Relaxed crystal structures

Cu2AlBS4 (I-42m), relaxed in r2SCAN:
{"group": "I-42m", "cell": {"a": 4.992, "c": 10.352}, "sites": [["Cu", "4d", 0, 0.5, 0.25], ["B", "2a", 0, 0, 0], ["Al", "2b", 0, 0, 0.5], ["S", "8i", 0.2214, 0.2214, 0.1139]]}
